Relaxed structures from a DFT study of pyridine adsorbed on chlorinated rutile TiO2(110), with 2.6 terminal Cl and 2.6 bridging Cl per nm²

They can include metastable forms and reference structures, such as a clean host or a free molecule. Learned potentials proposed many of the starting structures, and made any amorphous part.

A slab (C5Cl6H17NO75Ti36), relaxed in r2SCAN+rVV10 with the first 54 atoms held:
140
Lattice="10.9719 0 0 3.3121 10.4601 0 0 0 32" pbc="T T F"
H 0.694 0.504 5
H 3.074 2.247 5
H 5.455 3.991 5
H 7.835 5.734 5
H 10.216 7.477 5
H 12.597 9.221 5
H 6.2 1.511 5.433
O 2.484 1.582 5.391
O 4.865 3.325 5.391
H 8.581 3.255 5.433
H 10.962 4.998 5.433
O 7.245 5.068 5.391
H 2.371 6.741 5.433
O 9.626 6.812 5.391
H 4.751 8.485 5.433
O 12.007 8.555 5.391
H 7.132 10.228 5.433
O 3.415 10.299 5.391
O 6.676 0.872 6.001
O 9.057 2.615 6.001
O 11.438 4.358 6.001
O 2.846 6.102 6.001
O 5.227 7.845 6.001
O 7.608 9.588 6.001
Ti 0 0 7.27
Ti 5.486 0 7.27
O 9.032 0.152 7.27
O 4.321 1.591 7.27
Ti 2.381 1.743 7.27
Ti 7.867 1.743 7.27
O 11.413 1.895 7.27
O 6.701 3.335 7.27
Ti 4.761 3.487 7.27
Ti 10.247 3.487 7.27
O 2.821 3.639 7.27
O 9.082 5.078 7.27
Ti 1.656 5.23 7.27
Ti 7.142 5.23 7.27
O 5.202 5.382 7.27
O 11.463 6.821 7.27
Ti 4.037 6.973 7.27
Ti 9.523 6.973 7.27
O 7.583 7.125 7.27
O 2.871 8.565 7.27
Ti 6.417 8.717 7.27
Ti 11.903 8.717 7.27
O 9.963 8.869 7.27
O 5.252 10.308 7.27
O 6.676 0.872 8.538
O 9.057 2.615 8.538
O 11.438 4.358 8.538
O 2.846 6.102 8.538
O 5.227 7.845 8.538
O 7.608 9.588 8.538
O 2.419 1.745 9.293
O 4.764 3.456 9.292
O 7.166 5.22 9.272
O 9.56 6.978 9.296
O 11.903 8.7 9.291
O 3.332 10.451 9.27
Ti 5.911 4.309 10.44
Ti 8.384 6.13 10.449
Ti 13.086 9.553 10.404
O 8.626 0.712 10.535
Ti 1.282 0.914 10.46
O 10.999 2.453 10.528
Ti 9.076 2.616 10.547
O 7.138 2.751 10.542
O 2.416 4.201 10.536
O 9.506 4.489 10.54
O 4.801 5.944 10.521
Ti 2.858 6.094 10.543
O 11.893 6.244 10.537
O 7.185 7.689 10.527
O 3.302 7.99 10.53
Ti 7.615 9.586 10.525
O 5.689 9.732 10.536
Ti 6.693 0.854 10.565
O 4.764 1.01 10.569
Ti 11.461 4.351 10.579
Ti 5.239 7.83 10.636
O 9.566 9.44 10.553
Ti 3.594 2.617 10.732
Ti 10.712 7.813 10.688
O 10.97 0.001 11.758
O 2.377 1.719 11.839
O 4.799 3.498 11.835
O 7.167 5.209 11.76
O 9.528 6.961 11.838
O 11.934 8.714 11.854
O 11.465 4.362 12.497
O 2.847 6.094 12.484
O 5.242 7.834 12.529
O 7.617 9.572 12.507
O 6.712 0.873 12.583
O 9.066 2.592 12.566
Ti 7.155 5.22 13.519
Ti 3.334 10.442 13.514
Ti 7.887 1.754 13.678
O 11.405 1.864 13.825
O 6.741 3.339 13.84
Ti 10.406 3.58 13.847
O 9.08 5.072 13.813
O 5.261 5.39 13.779
Ti 3.942 6.905 13.777
O 7.559 7.084 13.784
O 2.917 8.584 13.791
Ti 6.482 8.727 13.799
Ti 11.893 8.717 13.805
O 5.224 10.277 13.799
O 9.068 0.152 13.87
O 4.34 1.597 13.876
O 2.852 3.59 13.853
Ti 1.718 5.203 13.931
O 11.458 6.848 13.919
O 9.998 8.864 13.866
Ti 8.683 10.404 13.887
Ti 2.371 1.712 14.016
Ti 4.789 3.511 14.014
Ti 9.517 6.948 13.999
O 11.482 4.373 15.026
O 2.895 6.074 14.991
O 7.583 9.555 14.995
Cl 6.674 0.801 15.659
Cl 9.09 2.701 15.653
Cl 5.231 7.825 15.655
H 9.619 0.222 16.043
N 12.345 8.695 16.037
Cl 2.236 1.586 16.241
Cl 4.877 3.697 16.23
Cl 9.248 6.935 16.228
H 11.819 6.713 16.291
C 12.94 9.76 16.607
C 12.308 7.557 16.746
C 13.524 9.722 17.857
C 12.866 7.439 18.009
H 10.686 0.154 18.243
H 12.812 6.486 18.516
C 13.496 8.533 18.575
H 2.986 8.464 19.551

A slab (C5Cl6H17NO75Ti36), relaxed in r2SCAN+rVV10 with the first 54 atoms held:
140
Lattice="10.9719 0 0 3.3121 10.4601 0 0 0 32" pbc="T T F"
H 0.694 0.504 5
H 3.074 2.247 5
H 5.455 3.991 5
H 7.835 5.734 5
H 10.216 7.477 5
H 12.597 9.221 5
H 6.2 1.511 5.433
O 2.484 1.582 5.391
O 4.865 3.325 5.391
H 8.581 3.255 5.433
H 10.962 4.998 5.433
O 7.245 5.068 5.391
H 2.371 6.741 5.433
O 9.626 6.812 5.391
H 4.751 8.485 5.433
O 12.007 8.555 5.391
H 7.132 10.228 5.433
O 3.415 10.299 5.391
O 6.676 0.872 6.001
O 9.057 2.615 6.001
O 11.438 4.358 6.001
O 2.846 6.102 6.001
O 5.227 7.845 6.001
O 7.608 9.588 6.001
Ti 0 0 7.27
Ti 5.486 0 7.27
O 9.032 0.152 7.27
O 4.321 1.591 7.27
Ti 2.381 1.743 7.27
Ti 7.867 1.743 7.27
O 11.413 1.895 7.27
O 6.701 3.335 7.27
Ti 4.761 3.487 7.27
Ti 10.247 3.487 7.27
O 2.821 3.639 7.27
O 9.082 5.078 7.27
Ti 1.656 5.23 7.27
Ti 7.142 5.23 7.27
O 5.202 5.382 7.27
O 11.463 6.821 7.27
Ti 4.037 6.973 7.27
Ti 9.523 6.973 7.27
O 7.583 7.125 7.27
O 2.871 8.565 7.27
Ti 6.417 8.717 7.27
Ti 11.903 8.717 7.27
O 9.963 8.869 7.27
O 5.252 10.308 7.27
O 6.676 0.872 8.538
O 9.057 2.615 8.538
O 11.438 4.358 8.538
O 2.846 6.102 8.538
O 5.227 7.845 8.538
O 7.608 9.588 8.538
O 2.419 1.746 9.293
O 4.764 3.457 9.292
O 7.166 5.22 9.272
O 9.559 6.979 9.296
O 11.902 8.701 9.291
O 3.331 10.452 9.27
Ti 5.911 4.311 10.44
Ti 8.383 6.13 10.449
Ti 13.086 9.554 10.404
O 8.625 0.712 10.535
Ti 1.281 0.915 10.46
O 10.998 2.454 10.529
Ti 9.075 2.617 10.546
O 7.137 2.752 10.542
O 2.416 4.202 10.536
O 9.505 4.49 10.54
O 4.8 5.945 10.521
Ti 2.858 6.094 10.542
O 11.893 6.245 10.536
O 7.184 7.69 10.527
O 3.301 7.991 10.53
Ti 7.614 9.587 10.525
O 5.689 9.732 10.535
Ti 6.693 0.855 10.565
O 4.764 1.01 10.568
Ti 11.461 4.352 10.579
Ti 5.239 7.831 10.636
O 9.565 9.44 10.553
Ti 3.594 2.617 10.732
Ti 10.711 7.814 10.688
O 10.97 0.002 11.758
O 2.377 1.72 11.839
O 4.798 3.498 11.835
O 7.166 5.21 11.76
O 9.527 6.962 11.838
O 11.934 8.715 11.854
O 11.463 4.364 12.497
O 2.846 6.095 12.484
O 5.24 7.836 12.529
O 7.616 9.574 12.507
O 6.71 0.875 12.582
O 9.064 2.594 12.566
Ti 7.154 5.222 13.519
Ti 3.332 10.444 13.515
Ti 7.885 1.756 13.677
O 11.404 1.865 13.825
O 6.739 3.341 13.84
Ti 10.405 3.58 13.847
O 9.079 5.074 13.813
O 5.259 5.391 13.778
Ti 3.94 6.906 13.777
O 7.557 7.085 13.784
O 2.915 8.586 13.791
Ti 6.481 8.728 13.798
Ti 11.892 8.719 13.803
O 5.222 10.278 13.799
O 9.066 0.154 13.868
O 4.338 1.598 13.876
O 2.85 3.591 13.853
Ti 1.717 5.204 13.932
O 11.457 6.85 13.92
O 9.997 8.866 13.864
Ti 8.682 10.404 13.887
Ti 2.371 1.713 14.015
Ti 4.787 3.513 14.014
Ti 9.517 6.949 13.999
O 11.48 4.374 15.026
O 2.893 6.076 14.991
O 7.582 9.556 14.994
Cl 6.671 0.803 15.659
Cl 9.089 2.702 15.652
Cl 5.23 7.826 15.655
H 9.607 0.232 16.037
N 12.342 8.702 16.035
Cl 2.232 1.585 16.24
Cl 4.875 3.698 16.23
Cl 9.248 6.938 16.228
H 11.824 6.719 16.292
C 12.93 9.771 16.604
C 12.308 7.566 16.747
C 13.51 9.74 17.856
C 12.862 7.454 18.012
H 10.666 0.176 18.24
H 12.81 6.502 18.523
C 13.485 8.553 18.576
H 2.974 8.488 19.555

A slab (C5Cl6H17NO75Ti36), relaxed in r2SCAN+rVV10 with the first 54 atoms held:
140
Lattice="10.9719 0 0 3.3121 10.4601 0 0 0 32" pbc="T T F"
H 0.694 0.504 5
H 3.074 2.247 5
H 5.455 3.991 5
H 7.835 5.734 5
H 10.216 7.477 5
H 12.597 9.221 5
H 6.2 1.511 5.433
O 2.484 1.582 5.391
O 4.865 3.325 5.391
H 8.581 3.255 5.433
H 10.962 4.998 5.433
O 7.245 5.068 5.391
H 2.371 6.741 5.433
O 9.626 6.812 5.391
H 4.751 8.485 5.433
O 12.007 8.555 5.391
H 7.132 10.228 5.433
O 3.415 10.299 5.391
O 6.676 0.872 6.001
O 9.057 2.615 6.001
O 11.438 4.358 6.001
O 2.846 6.102 6.001
O 5.227 7.845 6.001
O 7.608 9.588 6.001
Ti 0 0 7.27
Ti 5.486 0 7.27
O 9.032 0.152 7.27
O 4.321 1.591 7.27
Ti 2.381 1.743 7.27
Ti 7.867 1.743 7.27
O 11.413 1.895 7.27
O 6.701 3.335 7.27
Ti 4.761 3.487 7.27
Ti 10.247 3.487 7.27
O 2.821 3.639 7.27
O 9.082 5.078 7.27
Ti 1.656 5.23 7.27
Ti 7.142 5.23 7.27
O 5.202 5.382 7.27
O 11.463 6.821 7.27
Ti 4.037 6.973 7.27
Ti 9.523 6.973 7.27
O 7.583 7.125 7.27
O 2.871 8.565 7.27
Ti 6.417 8.717 7.27
Ti 11.903 8.717 7.27
O 9.963 8.869 7.27
O 5.252 10.308 7.27
O 6.676 0.872 8.538
O 9.057 2.615 8.538
O 11.438 4.358 8.538
O 2.846 6.102 8.538
O 5.227 7.845 8.538
O 7.608 9.588 8.538
O 2.418 1.746 9.293
O 4.763 3.457 9.292
O 7.165 5.221 9.272
O 9.559 6.979 9.297
O 11.901 8.701 9.291
O 3.331 10.452 9.27
Ti 5.91 4.311 10.441
Ti 8.383 6.13 10.449
Ti 13.085 9.555 10.404
O 8.625 0.713 10.535
Ti 1.281 0.915 10.46
O 10.997 2.454 10.529
Ti 9.075 2.617 10.546
O 7.136 2.752 10.542
O 2.415 4.203 10.537
O 9.505 4.49 10.54
O 4.8 5.946 10.521
Ti 2.857 6.095 10.543
O 11.892 6.245 10.536
O 7.184 7.69 10.528
O 3.301 7.991 10.53
Ti 7.614 9.587 10.525
O 5.688 9.733 10.535
Ti 6.691 0.856 10.565
O 4.763 1.011 10.568
Ti 11.46 4.353 10.579
Ti 5.238 7.831 10.637
O 9.564 9.441 10.554
Ti 3.592 2.618 10.732
Ti 10.71 7.815 10.689
O 10.969 0.002 11.759
O 2.376 1.721 11.839
O 4.797 3.499 11.835
O 7.165 5.21 11.759
O 9.526 6.963 11.838
O 11.933 8.715 11.854
O 11.463 4.364 12.497
O 2.846 6.096 12.485
O 5.238 7.837 12.53
O 7.615 9.575 12.507
O 6.71 0.875 12.583
O 9.064 2.594 12.567
Ti 7.153 5.222 13.519
Ti 3.33 10.446 13.515
Ti 7.885 1.755 13.678
O 11.403 1.866 13.825
O 6.739 3.341 13.84
Ti 10.403 3.583 13.847
O 9.078 5.075 13.812
O 5.258 5.392 13.779
Ti 3.939 6.907 13.779
O 7.555 7.086 13.782
O 2.914 8.588 13.794
Ti 6.479 8.729 13.799
Ti 11.893 8.716 13.806
O 5.221 10.28 13.799
O 9.065 0.155 13.872
O 4.337 1.599 13.876
O 2.85 3.592 13.853
Ti 1.718 5.203 13.932
O 11.454 6.85 13.919
O 9.996 8.867 13.865
Ti 8.681 10.405 13.887
Ti 2.369 1.713 14.017
Ti 4.787 3.513 14.014
Ti 9.513 6.952 13.998
O 11.479 4.375 15.026
O 2.891 6.078 14.992
O 7.581 9.557 14.995
Cl 6.669 0.806 15.659
Cl 9.087 2.705 15.653
Cl 5.228 7.829 15.656
H 9.585 0.227 16.049
N 12.327 8.696 16.038
Cl 2.233 1.588 16.241
Cl 4.874 3.699 16.23
Cl 9.24 6.937 16.227
H 11.819 6.709 16.286
C 12.892 9.77 16.621
C 12.279 7.562 16.753
C 13.428 9.749 17.892
C 12.79 7.46 18.037
H 10.564 0.19 18.289
H 12.725 6.51 18.55
C 13.383 8.566 18.619
H 2.831 8.511 19.615
